Relaxed surfaces of ThPtSn (F-43m)

Miller indices refer to the conventional cell with roughly a = 6.8 Å. A slab's termination, or an adsorbate's site, needn't be the most stable one. Unless it was free, the lattice is the bulk crystal's, which may come from another functional.

A (100) slab (10 Pt, 10 Sn and 10 Th atoms), relaxed in r2SCAN:
30
Lattice="6.7968 0 0 0 6.7968 0 0 0 32.6119" pbc="T T F"
Pt 1.699 5.098 8.48
Sn 3.465 0.067 9.487
Th 6.731 0.066 9.549
Th 3.464 3.333 9.549
Sn 6.73 3.332 9.487
Pt 1.699 1.699 11.242
Pt 5.098 5.098 11.241
Sn 6.793 0.004 12.907
Th 0.004 3.402 12.911
Sn 3.402 3.394 12.907
Th 3.395 6.793 12.911
Pt 5.098 1.699 14.595
Pt 1.699 5.098 14.608
Th -0.001 0 16.306
Sn 3.399 0 16.306
Th 3.399 3.398 16.306
Sn 6.796 3.398 16.306
Pt 1.699 1.699 18.004
Pt 5.098 5.098 18.017
Th 3.395 0.004 19.701
Th 0.004 3.395 19.701
Sn 3.402 3.402 19.705
Sn 6.793 6.793 19.705
Pt 5.098 1.699 21.371
Pt 1.699 5.098 21.37
Th 3.464 3.464 23.063
Sn 6.73 3.465 23.125
Sn 3.465 6.73 23.125
Th 6.731 6.731 23.063
Pt 1.699 1.699 24.132

A (100) slab (5 Pt, 5 Sn and 5 Th atoms), relaxed in r2SCAN with the first 6 atoms held:
15
Lattice="4.806 0 0 0 4.806 0 0 0 30.9127" pbc="T T F"
Pt 2.403 0 12.908
Th 0 0 14.607
Sn 2.403 2.403 14.607
Pt 0 2.403 16.306
Sn 0 0 18.005
Th 2.403 2.403 18.005
Sn 2.403 2.403 7.789
Th 0 0 7.879
Pt 0 2.403 9.545
Sn 0 0 11.216
Th 2.403 2.403 11.214
Pt 2.403 0 19.661
Th 0 0 21.369
Sn 2.403 2.403 21.444
Pt 0 2.403 22.627

A (110) slab (6 Pt, 6 Sn and 6 Th atoms), relaxed in r2SCAN:
18
Lattice="4.806 0 0 0 6.7968 0 0 0 27.6351" pbc="T T F"
Sn 0 3.379 7.687
Th 0 6.753 7.842
Pt 2.403 1.596 8.075
Th 2.403 3.39 10.162
Pt 0 5.185 10.198
Sn 2.403 6.751 10.261
Th 0 0.048 12.639
Pt 2.403 1.737 12.611
Sn 0 3.448 12.592
Sn 2.403 0.05 15.043
Th 2.403 3.446 14.996
Pt 0 5.135 15.024
Pt 2.403 1.787 17.437
Sn 0 3.353 17.374
Th 0 6.789 17.473
Pt 0 4.994 19.56
Th 2.403 3.354 19.793
Sn 2.403 6.777 19.948

A (111) slab (4 Pt, 4 Sn and 4 Th atoms), relaxed in r2SCAN with the first 6 atoms held:
12
Lattice="4.806 0 0 -2.403 4.1622 0 0 0 29.3544" pbc="T T F"
Sn 2.403 1.387 11.734
Pt 0 0 12.715
Th 0 2.775 13.696
Sn 0 0 15.658
Pt 0 2.775 16.639
Th 2.403 1.387 17.62
Sn 0 2.775 8.067
Pt 2.403 1.387 8.862
Th 0 0 9.756
Sn 0 2.775 19.555
Pt 2.403 1.387 20.646
Th 0 0 21.454

A (310) slab (10 Pt, 10 Sn and 10 Th atoms), relaxed in r2SCAN:
30
Lattice="6.7968 0 0 0 10.7466 0 0 0 25.292" pbc="T T F"
Sn 6.708 7.442 7.81
Th 3.3 7.633 7.952
Pt 5.184 1.829 8.335
Sn 3.364 10.647 8.844
Th 0.095 10.541 8.895
Pt 1.752 5.522 9.127
Sn 0.112 3.258 9.825
Th 3.427 3.187 9.927
Pt 5.01 8.571 10.039
Pt 1.707 1.052 11.015
Th 0.004 6.431 11.024
Sn 3.431 6.449 11.102
Pt 5.049 4.282 12.076
Sn 6.772 9.651 12.138
Th 3.371 9.674 12.186
Th 6.77 2.147 13.106
Sn 3.373 2.17 13.154
Pt 1.65 7.539 13.216
Sn 0.033 5.373 14.19
Pt 5.106 0.022 14.277
Th 3.403 5.39 14.268
Pt 1.611 3.251 15.253
Th 0.029 8.634 15.365
Sn 3.511 8.563 15.467
Pt 5.15 6.299 16.165
Sn 6.763 1.175 16.448
Th 3.493 1.28 16.397
Pt 1.786 9.992 16.957
Th 6.698 4.189 17.34
Sn 3.31 4.379 17.482
